Relaxed structures: Fm-3m BaS(100) on I23 Bi12SiO20(100)

5 cells of BaS(100) on 1 of Bi12SiO20(100), with [031] along [001]; the film is strained by −0.3% and −0.3% in the plane and +0.4% along its normal. The learned potential PET-MAD placed the film on the substrate, for up to three pairs of terminations. DFT then relaxed up to 6 Å on each side of the interface, with the rest of the substrate held and the rest of the film rigid, and the same atoms of each slab alone.

The interface (30 Ba, 48 Bi, 80 O, 30 S and 4 Si atoms), relaxed in r2SCAN+rVV10:
192
Lattice="10.0701 0 0 0 10.0701 0 0 0 51.2" pbc="T T F"
O 3.43 5.036 6.879
O 6.629 5.035 6.872
Bi 5.091 3.385 7.32
Bi 4.966 6.693 7.32
Bi 3.247 0.26 7.376
Bi 6.817 9.823 7.371
O 2.206 2.104 7.697
O 7.863 7.978 7.682
O 9.871 3.733 7.82
O 0.202 6.356 7.803
O 4.95 1.27 8.042
O 5.116 8.808 8.034
Bi 8.121 4.931 8.381
Bi 1.935 5.154 8.387
O 6.984 3.032 8.516
O 3.082 7.051 8.514
Bi 0.284 1.905 8.628
Bi 9.781 8.179 8.621
O 7.598 0.174 9.241
O 2.467 9.903 9.244
O 5.77 6.122 9.347
O 4.301 3.952 9.351
Bi 6.812 1.932 10.347
Bi 3.257 8.147 10.348
O 1.314 2.554 10.395
Si 5.035 5.039 10.363
O 8.752 7.517 10.386
O 8.755 2.581 10.647
O 1.312 7.495 10.642
Bi 3.248 1.754 10.651
Bi 6.82 8.319 10.652
O 6.081 4.226 11.315
O 3.986 5.856 11.308
O 2.44 0.165 11.876
O 7.633 9.905 11.877
Bi 9.924 1.759 12.322
Bi 1.828 4.889 12.253
Bi 8.242 5.181 12.253
Bi 0.146 8.312 12.322
O 3.048 3.048 12.481
O 7.022 7.022 12.481
O 5.168 1.341 12.97
O 4.902 8.729 12.97
O 0.133 3.695 13.053
O 9.937 6.376 13.053
O 8.083 1.987 13.542
O 1.987 8.083 13.542
Bi 4.889 3.276 13.701
Bi 5.181 6.794 13.701
Bi 6.863 0.146 13.771
Bi 3.207 9.924 13.771
O 7.511 4.902 14.189
O 2.559 5.168 14.189
O 0.953 0.953 14.576
O 9.117 9.117 14.576
O 3.695 2.476 15.396
Bi 8.312 3.207 15.383
Bi 1.759 6.863 15.383
O 6.376 7.594 15.396
Si 0 0 15.529
O 6.376 2.476 15.662
Bi 1.759 3.207 15.675
Bi 8.311 6.863 15.675
O 3.695 7.594 15.662
O 9.117 0.953 16.482
O 0.953 9.117 16.482
O 2.559 4.902 16.87
O 7.511 5.168 16.87
Bi 3.207 0.146 17.288
Bi 6.863 9.924 17.288
Bi 5.181 3.276 17.357
Bi 4.889 6.794 17.357
O 1.987 1.987 17.516
O 8.083 8.083 17.516
O 9.937 3.695 18.005
O 0.133 6.376 18.005
O 4.902 1.341 18.088
O 5.168 8.729 18.088
O 7.022 3.048 18.577
O 3.048 7.022 18.577
Bi 0.146 1.759 18.736
Bi 9.924 8.311 18.736
Bi 8.242 4.889 18.805
Bi 1.828 5.181 18.805
O 7.594 0.133 19.224
O 2.476 9.937 19.224
O 4.082 4.082 19.611
O 5.988 5.988 19.611
Bi 6.794 1.828 20.418
O 1.341 2.559 20.431
O 8.729 7.511 20.431
Bi 3.276 8.242 20.418
Si 5.035 5.035 20.564
Bi 3.276 1.828 20.71
O 8.729 2.559 20.697
O 1.341 7.511 20.697
Bi 6.794 8.242 20.71
O 6.03 4.118 21.514
O 4.036 5.951 21.512
O 2.529 0.12 21.925
O 7.537 9.951 21.924
Bi 9.882 1.743 22.336
Bi 0.181 8.307 22.34
Bi 1.942 4.915 22.353
Bi 8.123 5.151 22.366
O 3.073 3.106 22.482
O 7.007 6.969 22.49
O 5.083 1.339 23.078
O 4.978 8.729 23.08
O 0.343 3.575 23.245
O 9.751 6.466 23.233
O 8.028 2.079 23.516
O 2.045 7.986 23.516
Bi 6.789 0.226 23.885
Bi 4.821 3.246 23.917
Bi 5.245 6.821 23.916
Bi 3.275 9.845 23.882
O 7.492 4.97 24.368
O 2.558 5.087 24.362
O 0.838 1.084 24.51
O 9.222 8.979 24.514
O 3.387 2.452 25.364
Bi 1.421 3.056 25.373
Bi 8.634 7.028 25.407
O 6.665 7.614 25.377
Si 10.064 -0.001 25.456
Bi 8.04 3.107 25.497
Bi 2.012 6.954 25.488
O 6.149 2.334 25.579
O 3.911 7.702 25.591
O 8.906 0.861 26.172
O 1.146 9.201 26.174
Ba 4.276 2.872 27.894
Ba 5.735 7.166 27.881
S 7.148 4.098 28.233
S 2.872 5.938 28.234
S 8.886 7.887 28.223
S 1.138 2.147 28.253
Ba 7.965 0.869 28.463
Ba 2.059 9.174 28.473
S 5.012 10.054 28.539
Ba 10.05 5.009 28.601
Ba 1.05 2.006 31.542
S 4.03 3.008 31.502
Ba 6.976 4.027 31.506
Ba 3.047 6.001 31.506
S 5.995 7.023 31.5
Ba 8.972 8.024 31.544
S 8.088 1.001 31.588
S 10.045 5.017 31.596
S 1.932 9.026 31.593
Ba 5.012 10.05 31.592
Ba 8.032 0.986 34.743
S 0.983 1.993 34.743
Ba 4.004 3 34.743
S 7.025 4.007 34.743
Ba 10.046 5.014 34.743
S 2.997 6.021 34.743
Ba 6.018 7.028 34.743
S 9.039 8.035 34.743
Ba 1.99 9.042 34.743
S 5.011 10.049 34.743
S 8.032 0.986 37.949
Ba 0.983 1.993 37.949
S 4.004 3 37.949
Ba 7.025 4.007 37.949
S 10.046 5.014 37.949
Ba 2.997 6.021 37.949
S 6.018 7.028 37.949
Ba 9.039 8.035 37.949
S 1.99 9.042 37.949
Ba 5.011 10.049 37.949
Ba 8.036 0.986 41.16
S 0.985 1.992 41.168
Ba 4.008 3 41.16
S 7.027 4.006 41.168
Ba 10.05 5.014 41.16
S 2.999 6.02 41.168
Ba 6.022 7.028 41.16
S 9.041 8.034 41.168
Ba 1.994 9.042 41.16
S 5.013 10.048 41.168
S 8.036 0.991 44.298
Ba 0.986 2 44.303
S 4.008 3.005 44.298
Ba 7.028 4.014 44.303
S 10.05 5.019 44.298
Ba 3 6.028 44.303
S 6.022 7.033 44.298
Ba 9.042 8.042 44.303
S 1.994 9.047 44.298
Ba 5.014 10.056 44.303

The strained slab of Fm-3m BaS(100) alone (30 Ba and 30 S atoms), relaxed in r2SCAN+rVV10:
60
Lattice="10.0701 0 0 0 10.0701 0 0 0 30.24" pbc="T T F"
S 2.217 0.408 7.166
Ba 9.264 1.413 7.16
S 6.245 2.421 7.165
Ba 3.223 3.429 7.16
S 0.201 4.436 7.167
Ba 7.25 5.441 7.163
S 4.229 6.446 7.167
Ba 1.206 7.454 7.164
S 8.256 8.465 7.164
Ba 5.236 9.471 7.16
Ba 2.213 0.411 10.305
S 9.261 1.42 10.299
Ba 6.241 2.425 10.305
S 3.218 3.435 10.302
Ba 0.198 4.439 10.305
S 7.246 5.447 10.3
Ba 4.225 6.452 10.307
S 1.206 7.461 10.299
Ba 8.255 8.469 10.305
S 5.232 9.476 10.299
S 2.211 0.414 13.52
Ba 9.26 1.421 13.52
S 6.239 2.428 13.52
Ba 3.218 3.435 13.52
S 0.197 4.442 13.52
Ba 7.246 5.449 13.52
S 4.225 6.456 13.52
Ba 1.204 7.463 13.52
S 8.253 8.47 13.52
Ba 5.232 9.477 13.52
Ba 2.211 0.414 16.726
S 9.26 1.421 16.726
Ba 6.239 2.428 16.726
S 3.218 3.435 16.726
Ba 0.197 4.442 16.726
S 7.246 5.449 16.726
Ba 4.225 6.456 16.726
S 1.204 7.463 16.726
Ba 8.253 8.47 16.726
S 5.232 9.477 16.726
S 2.213 0.415 19.945
Ba 9.264 1.421 19.937
S 6.241 2.429 19.945
Ba 3.222 3.435 19.937
S 0.199 4.443 19.945
Ba 7.25 5.449 19.937
S 4.227 6.457 19.945
Ba 1.208 7.463 19.937
S 8.255 8.471 19.945
Ba 5.236 9.477 19.937
Ba 2.215 0.406 23.08
S 9.265 1.415 23.075
Ba 6.243 2.421 23.08
S 3.223 3.429 23.075
Ba 0.201 4.434 23.08
S 7.251 5.444 23.075
Ba 4.229 6.448 23.08
S 1.209 7.457 23.075
Ba 8.257 8.463 23.08
S 5.237 9.472 23.075

The interface (30 Ba, 48 Bi, 80 O, 30 S and 4 Si atoms), relaxed in r2SCAN+rVV10:
192
Lattice="10.0701 0 0 0 10.0701 0 0 0 51.2" pbc="T T F"
O 1.05 0.925 6.658
O 9.021 9.145 6.663
O 3.871 2.192 7.434
Bi 1.942 2.804 7.361
Bi 8.13 7.266 7.365
O 6.205 7.884 7.437
Si 0.003 10.068 7.477
Bi 8.55 3.182 7.75
Bi 1.527 6.895 7.753
O 6.724 2.287 7.926
O 3.35 7.792 7.926
O 9.204 1.03 8.448
O 0.873 9.037 8.453
O 2.469 4.995 8.569
O 7.609 5.076 8.57
Bi 5.146 3.193 9.015
Bi 4.928 6.878 9.013
Bi 3.289 0.095 9.078
Bi 6.779 9.98 9.075
O 1.922 2.064 9.367
O 8.147 8.005 9.372
O 9.557 3.497 9.683
O 0.516 6.58 9.685
O 4.959 1.317 9.953
O 5.113 8.755 9.951
Bi 0.151 1.693 10.619
O 6.861 3.217 10.603
Bi 8.045 4.952 10.643
Bi 2.028 5.126 10.64
O 3.216 6.858 10.596
Bi 9.917 8.382 10.618
O 7.594 0.161 11.036
O 2.476 9.911 11.037
O 4.025 4.117 11.475
O 6.045 5.954 11.478
Bi 6.794 1.828 12.269
O 1.341 2.559 12.282
O 8.729 7.511 12.282
Bi 3.276 8.242 12.269
Si 5.035 5.035 12.415
O 8.729 2.559 12.548
O 1.341 7.511 12.548
Bi 3.276 1.828 12.56
Bi 6.794 8.242 12.56
O 5.988 4.082 13.367
O 4.082 5.988 13.367
O 2.476 0.133 13.755
O 7.594 9.937 13.755
Bi 9.924 1.759 14.242
Bi 1.828 4.889 14.173
Bi 8.242 5.181 14.173
Bi 0.146 8.312 14.242
O 3.048 3.048 14.402
O 7.022 7.022 14.402
O 5.168 1.341 14.891
O 4.902 8.729 14.891
O 0.133 3.695 14.974
O 9.937 6.376 14.974
O 8.083 1.987 15.463
O 1.987 8.083 15.463
Bi 4.889 3.276 15.622
Bi 5.181 6.794 15.622
Bi 6.863 0.146 15.691
Bi 3.207 9.924 15.691
O 7.511 4.902 16.109
O 2.559 5.168 16.109
O 0.953 0.953 16.497
O 9.117 9.117 16.497
O 3.695 2.476 17.317
Bi 8.312 3.207 17.304
Bi 1.759 6.863 17.304
O 6.376 7.594 17.317
Si 0 0 17.45
O 6.376 2.476 17.583
Bi 1.759 3.207 17.596
Bi 8.311 6.863 17.596
O 3.695 7.594 17.583
O 9.117 0.953 18.402
O 0.953 9.117 18.402
O 2.559 4.902 18.79
O 7.511 5.168 18.79
Bi 3.207 0.146 19.208
Bi 6.863 9.924 19.208
Bi 5.181 3.276 19.277
Bi 4.889 6.794 19.277
O 1.987 1.987 19.437
O 8.083 8.083 19.437
O 9.937 3.695 19.926
O 0.133 6.376 19.926
O 4.902 1.341 20.009
O 5.168 8.729 20.009
O 7.022 3.048 20.498
O 3.048 7.022 20.498
Bi 0.146 1.759 20.657
Bi 8.242 4.889 20.726
Bi 1.828 5.181 20.726
Bi 9.924 8.311 20.657
O 7.674 0.154 21.09
O 2.42 9.907 21.092
O 4.034 4.19 21.605
O 6.018 5.975 21.645
Bi 6.794 1.697 22.337
O 1.344 2.613 22.294
O 8.746 7.446 22.312
Bi 3.281 8.366 22.319
Si 4.999 5.09 22.579
Bi 3.294 1.989 22.679
Bi 6.808 8.113 22.669
O 8.669 2.528 22.776
O 1.383 7.579 22.754
O 5.888 4.074 23.536
O 4.098 6.073 23.549
O 2.681 0.107 23.71
O 7.619 9.918 23.732
Bi 10.009 1.876 24.303
Bi 0.101 8.337 24.298
Bi 1.856 4.935 24.395
Bi 8.241 5.309 24.382
O 3.047 3.063 24.542
O 7.003 7.141 24.551
O 5.788 1.549 24.873
O 0.105 3.78 25.053
O 9.92 6.479 25.204
Bi 5.389 3.413 25.643
Bi 7.059 0.06 25.742
O 1.595 8.642 25.821
Bi 2.959 0.143 25.854
O 8.698 1.34 25.943
Bi 4.675 6.638 25.904
O 7.206 4.593 26.046
O 4.504 8.762 26.042
O 2.722 5.597 26.187
Ba 1.171 7.252 27.993
S 6.08 2.301 28.334
Ba 9.28 1.432 28.502
Ba 3.073 3.499 28.519
Ba 7.454 5.38 28.528
S 8.237 8.46 28.491
S 2.213 0.367 28.645
S 4.43 6.388 28.63
S 0.221 4.356 28.775
Ba 5.226 9.382 28.775
Ba 6.238 2.407 31.742
S 3.239 3.397 31.699
S 1.24 7.424 31.738
Ba 8.323 8.411 31.708
Ba 2.172 0.357 31.772
S 9.225 1.382 31.751
Ba 0.212 4.428 31.808
S 7.236 5.397 31.756
Ba 4.216 6.412 31.8
S 5.244 9.443 31.817
S 2.216 0.377 34.961
Ba 9.265 1.384 34.961
S 6.244 2.391 34.961
Ba 3.223 3.398 34.961
S 0.202 4.405 34.961
Ba 7.251 5.412 34.961
S 4.23 6.419 34.961
Ba 1.209 7.426 34.961
S 8.258 8.433 34.961
Ba 5.237 9.44 34.961
Ba 2.216 0.377 38.166
S 9.265 1.384 38.166
Ba 6.244 2.391 38.166
S 3.223 3.398 38.166
Ba 0.202 4.405 38.166
S 7.251 5.412 38.166
Ba 4.23 6.419 38.166
S 1.209 7.426 38.166
Ba 8.258 8.433 38.166
S 5.237 9.44 38.166
S 2.218 0.378 41.385
Ba 9.269 1.384 41.377
S 6.246 2.392 41.385
Ba 3.227 3.398 41.377
S 0.204 4.406 41.385
Ba 7.255 5.412 41.377
S 4.232 6.42 41.385
Ba 1.213 7.426 41.377
S 8.26 8.434 41.385
Ba 5.241 9.44 41.377
Ba 2.219 0.37 44.52
S 9.269 1.378 44.515
Ba 6.247 2.384 44.52
S 3.227 3.393 44.515
Ba 0.205 4.398 44.52
S 7.255 5.407 44.515
Ba 4.233 6.412 44.52
S 1.213 7.421 44.515
Ba 8.261 8.426 44.52
S 5.241 9.435 44.515
